Relaxed structures from a DFT study of these cases:
- As in place of one Rh atom in the top plane of the Rh(111) surface
- As in place of one Rh atom 2.2 Å below the Rh(111) surface
- As in place of one Rh atom 4.3 Å below the Rh(111) surface

They can include metastable forms, forms that only their symmetry keeps from distorting, and reference structures, such as a clean host or a free molecule. Many lattices were held, and may come from another functional. Learned potentials proposed many of the starting structures, and made any amorphous part.

A slab (1 As and 53 Rh atoms), relaxed in rev-vdW-DF2 with the first 18 atoms held:
54
Lattice="8.0755 0 0 -4.0377 6.9936 0 0 0 24.5" pbc="T T F"
Rh 1.346 0.777 5.5
Rh 4.038 0.777 5.5
Rh 6.73 0.777 5.5
Rh 0 3.108 5.5
Rh 2.692 3.108 5.5
Rh 5.384 3.108 5.5
Rh -1.346 5.439 5.5
Rh 1.346 5.439 5.5
Rh 4.038 5.439 5.5
Rh 0 0 7.698
Rh 2.692 0 7.698
Rh 5.384 0 7.698
Rh -1.346 2.331 7.698
Rh 1.346 2.331 7.698
Rh 4.038 2.331 7.698
Rh -2.692 4.662 7.698
Rh 0 4.662 7.698
Rh 2.692 4.662 7.698
Rh 0.004 1.555 9.873
Rh 2.688 1.555 9.873
Rh 5.384 1.554 9.878
Rh -1.343 3.888 9.873
Rh 1.346 3.885 9.871
Rh 4.035 3.888 9.873
Rh -2.692 6.217 9.881
Rh -0.001 6.213 9.873
Rh 2.693 6.213 9.873
Rh 1.346 0.779 12.089
Rh 4.043 0.78 12.07
Rh 6.725 0.78 12.07
Rh -0.005 3.106 12.086
Rh 2.696 3.106 12.086
Rh 5.384 3.103 12.07
Rh -1.344 5.438 12.089
Rh 1.346 5.445 12.086
Rh 4.036 5.438 12.089
Rh 5.383 0.006 14.265
Rh 1.346 2.336 14.271
Rh 4.043 2.328 14.265
Rh 6.724 2.328 14.266
Rh -2.692 4.666 14.268
Rh 0.005 4.66 14.271
Rh 2.687 4.66 14.271
Rh -4.034 6.991 14.269
Rh -1.349 6.992 14.269
Rh -0.003 1.573 16.434
Rh 2.695 1.575 16.434
Rh 5.384 1.554 16.416
Rh -1.33 3.872 16.434
Rh 1.346 3.885 16.448
Rh 4.023 3.874 16.434
As -2.69 6.217 16.439
Rh 0.018 6.209 16.434
Rh 2.673 6.209 16.434

A slab (1 As and 53 Rh atoms), relaxed in rev-vdW-DF2 with the first 18 atoms held:
54
Lattice="8.0755 0 0 -4.0377 6.9936 0 0 0 24.5" pbc="T T F"
Rh 1.346 0.777 5.5
Rh 4.038 0.777 5.5
Rh 6.73 0.777 5.5
Rh 0 3.108 5.5
Rh 2.692 3.108 5.5
Rh 5.384 3.108 5.5
Rh -1.346 5.439 5.5
Rh 1.346 5.439 5.5
Rh 4.038 5.439 5.5
Rh 0 0 7.698
Rh 2.692 0 7.698
Rh 5.384 0 7.698
Rh -1.346 2.331 7.698
Rh 1.346 2.331 7.698
Rh 4.038 2.331 7.698
Rh -2.692 4.662 7.698
Rh 0 4.662 7.698
Rh 2.692 4.662 7.698
Rh 0 1.555 9.876
Rh 2.693 1.554 9.874
Rh 5.383 1.554 9.874
Rh -1.345 3.886 9.872
Rh 1.345 3.886 9.872
Rh 4.038 3.885 9.873
Rh -2.691 6.216 9.876
Rh 0 6.216 9.872
Rh 2.691 6.216 9.876
Rh 1.348 0.779 12.087
Rh 4.038 0.774 12.078
Rh 6.727 0.778 12.087
Rh 0 3.111 12.087
Rh 2.688 3.111 12.077
Rh 5.387 3.111 12.076
Rh -1.343 5.438 12.087
Rh 1.343 5.438 12.087
Rh 4.037 5.437 12.087
Rh 0 0 14.274
Rh 2.694 0.004 14.27
Rh 5.38 0.004 14.27
Rh 1.352 2.331 14.27
As 4.037 2.33 14.326
Rh 6.722 2.331 14.27
Rh 0 4.662 14.264
Rh 2.695 4.656 14.27
Rh 5.38 4.655 14.27
Rh 0 1.549 16.418
Rh 2.7 1.559 16.43
Rh 5.376 1.559 16.432
Rh -1.342 3.888 16.422
Rh 1.343 3.888 16.423
Rh 4.038 3.877 16.433
Rh -2.697 6.22 16.418
Rh 0.001 6.213 16.423
Rh 2.698 6.22 16.418

A slab (1 As and 53 Rh atoms), relaxed in rev-vdW-DF2 with the first 18 atoms held:
54
Lattice="8.0755 0 0 -4.0377 6.9936 0 0 0 24.5" pbc="T T F"
Rh 1.346 0.777 5.5
Rh 4.038 0.777 5.5
Rh 6.73 0.777 5.5
Rh 0 3.108 5.5
Rh 2.692 3.108 5.5
Rh 5.384 3.108 5.5
Rh -1.346 5.439 5.5
Rh 1.346 5.439 5.5
Rh 4.038 5.439 5.5
Rh 0 0 7.698
Rh 2.692 0 7.698
Rh 5.384 0 7.698
Rh -1.346 2.331 7.698
Rh 1.346 2.331 7.698
Rh 4.038 2.331 7.698
Rh -2.692 4.662 7.698
Rh 0 4.662 7.698
Rh 2.692 4.662 7.698
Rh -0.004 1.552 9.882
Rh 2.692 1.556 9.881
Rh 5.388 1.552 9.882
Rh -1.346 3.879 9.865
Rh 1.348 3.884 9.881
Rh 4.036 3.884 9.881
Rh -2.698 6.22 9.865
Rh 0.006 6.22 9.865
Rh 2.692 6.221 9.882
Rh 1.347 0.776 12.093
Rh 4.036 0.776 12.093
Rh 6.73 0.777 12.092
Rh 0 3.11 12.093
Rh 2.692 3.108 12.092
Rh 5.384 3.11 12.093
As -1.346 5.44 12.077
Rh 1.344 5.439 12.093
Rh 4.04 5.439 12.093
Rh 0.001 -0.001 14.275
Rh 5.383 -0.001 14.275
Rh -1.346 2.332 14.275
Rh 1.351 2.334 14.274
Rh 4.033 2.334 14.274
Rh -2.687 4.665 14.306
Rh -0.005 4.665 14.307
Rh 2.692 4.657 14.274
Rh -1.346 6.988 14.307
Rh 0.004 1.556 16.427
Rh 5.38 1.556 16.427
Rh 2.692 6.212 16.427
Rh 2.692 1.573 16.451
Rh -1.346 3.881 16.452
Rh 1.362 3.876 16.451
Rh 4.022 3.876 16.451
Rh -2.695 6.219 16.452
Rh 0.004 6.219 16.452
